Relaxed structures: I4/mmm ZrH2(101) on Fm-3m TiC(100)

8 cells of ZrH2(101) on 9 of TiC(100), with [1-1-1] along [01-3]; the film is strained by +3.3% and +2.6% in the plane and −2.5% along its normal. The learned potential PET-MAD placed the film on the substrate, for up to three pairs of terminations. DFT then relaxed up to 6 Å on each side of the interface, with the rest of the substrate held and the rest of the film rigid, and the same atoms of each slab alone.

The interface (54 C, 64 H, 54 Ti and 32 Zr atoms), relaxed in r2SCAN+rVV10:
204
Lattice="3.0589 6.1178 0 -12.2356 3.0589 0 0 0 35.84" pbc="T T F"
C -0.001 0 6.88
C -9.178 3.059 6.88
C -6.119 3.059 6.88
C -3.06 3.059 6.88
C -0.001 3.059 6.88
C -9.178 6.118 6.88
C -6.119 6.118 6.88
C -3.06 6.118 6.88
C -0.001 6.118 6.88
Ti -4.59 1.53 6.98
Ti -1.531 1.53 6.98
Ti -10.708 4.589 6.98
Ti -7.649 4.589 6.98
Ti -4.59 4.589 6.98
Ti -1.531 4.589 6.98
Ti 1.528 4.589 6.98
Ti -7.649 7.648 6.98
Ti -4.59 7.648 6.98
Ti -0.001 0.002 9.07
C -4.59 1.529 9.053
C -1.531 1.529 9.053
Ti -9.178 3.061 9.07
Ti -6.119 3.061 9.07
Ti -3.06 3.061 9.07
Ti -0.001 3.061 9.07
C -10.708 4.588 9.053
C -7.649 4.588 9.053
C -4.59 4.588 9.053
C -1.531 4.588 9.053
C 1.528 4.588 9.053
Ti -9.178 6.12 9.07
Ti -6.119 6.12 9.07
Ti -3.06 6.12 9.07
Ti -0.001 6.12 9.07
C -7.649 7.647 9.053
C -4.59 7.647 9.053
Ti -4.589 1.532 11.214
Ti -1.53 1.532 11.214
C -9.177 3.058 11.206
C -6.118 3.058 11.206
C -3.059 3.058 11.206
C 0 3.058 11.206
Ti -10.707 4.591 11.214
Ti -7.648 4.591 11.214
Ti -4.589 4.591 11.214
Ti -1.53 4.591 11.214
Ti 1.528 4.591 11.214
C -9.177 6.117 11.206
C -6.118 6.117 11.206
C -3.059 6.117 11.206
C 0 6.117 11.206
C 3.059 6.117 11.206
Ti -7.648 7.65 11.214
Ti -4.589 7.65 11.214
C -4.587 1.533 13.388
C -1.528 1.533 13.388
Ti -12.232 3.059 13.364
Ti -9.179 3.061 13.367
Ti -6.123 3.065 13.356
Ti -3.058 3.065 13.354
Ti 0.004 3.061 13.359
C -10.709 4.592 13.378
C -7.649 4.593 13.376
C -4.588 4.593 13.374
C -1.53 4.591 13.373
C 1.529 4.591 13.377
Ti -9.178 6.121 13.369
Ti -6.12 6.124 13.363
Ti -3.061 6.122 13.357
Ti 0.003 6.117 13.358
C -7.646 7.651 13.378
C -4.586 7.652 13.377
C 0.002 0.003 15.536
Ti -4.58 1.531 15.478
Ti -1.536 1.529 15.488
C -9.17 3.064 15.536
C -6.113 3.071 15.534
C -3.063 3.068 15.543
C -0.009 3.07 15.541
Ti -10.714 4.591 15.514
Ti -7.66 4.603 15.504
Ti -4.592 4.601 15.489
Ti -1.527 4.6 15.492
Ti 1.538 4.595 15.504
C -9.184 6.125 15.546
C -6.12 6.123 15.54
C -3.05 6.125 15.533
C 0.003 6.129 15.538
Ti -7.64 7.646 15.515
Ti -4.577 7.649 15.507
Ti -9.143 3.053 17.586
Ti -6.123 3.097 17.561
Ti -3.075 3.104 17.585
Ti -0.017 3.083 17.578
Ti -9.21 6.112 17.619
Ti -6.131 6.121 17.599
Ti -3.052 6.119 17.585
Ti 0.023 6.117 17.597
Ti -9.141 9.166 17.585
C -10.78 4.59 17.745
C -7.71 4.606 17.742
C -4.62 4.606 17.755
C -1.526 4.599 17.757
C 1.567 4.606 17.753
C -4.504 7.646 17.761
C -7.569 7.663 17.761
C -4.573 1.532 17.945
C -1.55 1.53 17.905
H -8.484 2.797 19.55
H -9.947 5.799 19.624
H -6.523 5.847 19.579
H -3.193 5.818 19.554
H 0.112 5.815 19.565
H -8.793 8.89 19.565
Zr -6.5 1.679 20.037
Zr -1.507 4.647 20.033
Zr 1.81 4.681 20.042
Zr -3.019 1.686 20.066
Zr 0.504 1.703 20.053
H -1.308 2.693 20.098
Zr -8.181 4.723 20.083
Zr -4.816 4.669 20.051
Zr -7.031 7.796 20.083
H -4.789 2.701 20.15
H -1.291 0.626 20.784
H -10.054 3.714 20.767
H -6.575 3.673 20.765
H -3.158 3.694 20.81
H 0.231 3.677 20.801
H -8.613 6.726 20.795
H -1.703 6.74 20.783
H -5.147 6.785 20.765
H -3.142 1.627 22.189
H 0.296 1.621 22.186
H -5.028 4.643 22.21
H -1.591 4.647 22.214
H -8.483 4.661 22.207
H 1.831 4.662 22.212
H -6.975 7.729 22.208
H -3.514 7.735 22.171
Zr -10.184 3.631 22.844
Zr -5.21 6.69 22.84
Zr -1.383 0.564 22.86
Zr -6.733 3.634 22.86
Zr -3.267 3.648 22.895
Zr 0.17 3.639 22.881
Zr -8.647 6.69 22.857
Zr -1.767 6.681 22.861
H -8.479 2.572 23.468
H -5.025 2.571 23.454
H -1.573 2.566 23.458
H -10.376 5.625 23.471
H -6.939 5.633 23.476
H -3.502 5.642 23.471
H -0.056 5.637 23.471
H -8.856 8.691 23.471
H -1.65 0.412 24.897
H -10.445 3.471 24.897
H -7.003 3.471 24.897
H -3.562 3.471 24.897
H -0.121 3.471 24.897
H -8.915 6.53 24.897
H -5.474 6.53 24.897
H -2.033 6.53 24.897
Zr -8.713 2.423 25.521
Zr -5.272 2.423 25.521
Zr -1.83 2.423 25.521
Zr -10.625 5.482 25.521
Zr -7.184 5.482 25.521
Zr -3.742 5.482 25.521
Zr -0.301 5.482 25.521
Zr -9.095 8.541 25.521
H -3.555 1.363 26.208
H -0.113 1.363 26.208
H -8.908 4.422 26.208
H -5.467 4.422 26.208
H -2.025 4.422 26.208
H 1.416 4.422 26.208
H -7.378 7.481 26.208
H -3.937 7.481 26.208
H -8.934 2.279 27.63
H -5.492 2.279 27.63
H -2.051 2.279 27.63
H -10.845 5.337 27.63
H -7.404 5.337 27.63
H -3.963 5.337 27.63
H -0.522 5.337 27.63
H -9.316 8.396 27.63
Zr -3.777 1.217 28.202
Zr -0.336 1.217 28.202
Zr -9.13 4.276 28.202
Zr -5.689 4.276 28.202
Zr -2.248 4.276 28.202
Zr 1.194 4.276 28.202
Zr -7.601 7.335 28.202
Zr -4.16 7.335 28.202
H -10.8 3.255 28.994
H -7.359 3.255 28.994
H -3.917 3.255 28.994
H -0.476 3.255 28.994
H -9.27 6.314 28.994
H -5.829 6.314 28.994
H -2.388 6.314 28.994
H 1.054 6.314 28.994

The strained slab of I4/mmm ZrH2(101) alone (64 H and 32 Zr atoms), relaxed in r2SCAN+rVV10:
96
Lattice="3.0589 6.1178 0 -12.2356 3.0589 0 0 0 23.04" pbc="T T F"
H -11.326 2.912 6.726
H -7.884 2.912 6.726
H -4.443 2.912 6.726
H -1.002 2.912 6.726
H -9.796 5.971 6.726
H -6.355 5.971 6.726
H -2.914 5.971 6.726
H 0.528 5.971 6.726
Zr -6.113 1.888 7.535
Zr -2.672 1.889 7.536
Zr 0.77 1.889 7.536
Zr -8.025 4.947 7.536
Zr -4.584 4.947 7.535
Zr -1.143 4.948 7.535
Zr 2.299 4.948 7.536
Zr -6.496 8.006 7.535
H -0.962 0.827 8.081
H -9.756 3.885 8.081
H -6.315 3.885 8.081
H -2.874 3.885 8.081
H 0.567 3.886 8.081
H -8.227 6.944 8.081
H -4.786 6.944 8.081
H -1.344 6.944 8.081
H -6.37 1.737 9.523
H -2.928 1.737 9.523
H 0.513 1.737 9.523
H -8.281 4.795 9.523
H -4.84 4.796 9.523
H -1.399 4.796 9.523
H 2.042 4.796 9.523
H -6.752 7.854 9.523
Zr -1.227 0.669 10.19
Zr -10.021 3.728 10.19
Zr -6.58 3.729 10.19
Zr -3.139 3.729 10.19
Zr 0.302 3.728 10.19
Zr -8.492 6.787 10.189
Zr -5.051 6.787 10.19
Zr -1.609 6.787 10.19
H -8.301 2.676 10.807
H -4.859 2.676 10.807
H -1.418 2.676 10.807
H -10.213 5.735 10.807
H -6.771 5.735 10.807
H -3.33 5.735 10.807
H 0.111 5.735 10.807
H -8.683 8.794 10.807
H -1.495 0.519 12.218
H -10.29 3.578 12.218
H -6.849 3.578 12.218
H -3.407 3.578 12.218
H 0.034 3.578 12.218
H -8.76 6.637 12.218
H -5.319 6.637 12.218
H -1.878 6.637 12.218
Zr -8.558 2.53 12.842
Zr -5.117 2.53 12.842
Zr -1.676 2.53 12.842
Zr -10.47 5.589 12.842
Zr -7.029 5.589 12.842
Zr -3.587 5.589 12.842
Zr -0.146 5.589 12.842
Zr -8.941 8.648 12.842
H -3.4 1.47 13.529
H 0.041 1.47 13.529
H -8.753 4.529 13.529
H -5.312 4.529 13.529
H -1.87 4.529 13.529
H 1.571 4.529 13.529
H -7.224 7.588 13.529
H -3.782 7.588 13.529
H -8.779 2.386 14.951
H -5.338 2.386 14.951
H -1.896 2.386 14.951
H -10.691 5.445 14.951
H -7.25 5.445 14.951
H -3.808 5.445 14.951
H -0.367 5.445 14.951
H -9.161 8.504 14.951
Zr -3.622 1.325 15.523
Zr -0.181 1.325 15.523
Zr -8.975 4.383 15.523
Zr -5.534 4.383 15.523
Zr -2.093 4.383 15.523
Zr 1.348 4.383 15.523
Zr -7.446 7.442 15.523
Zr -4.005 7.442 15.523
H -10.645 3.362 16.315
H -7.204 3.362 16.315
H -3.762 3.362 16.315
H -0.321 3.362 16.315
H -9.116 6.421 16.315
H -5.674 6.421 16.315
H -2.233 6.421 16.315
H 1.208 6.421 16.315
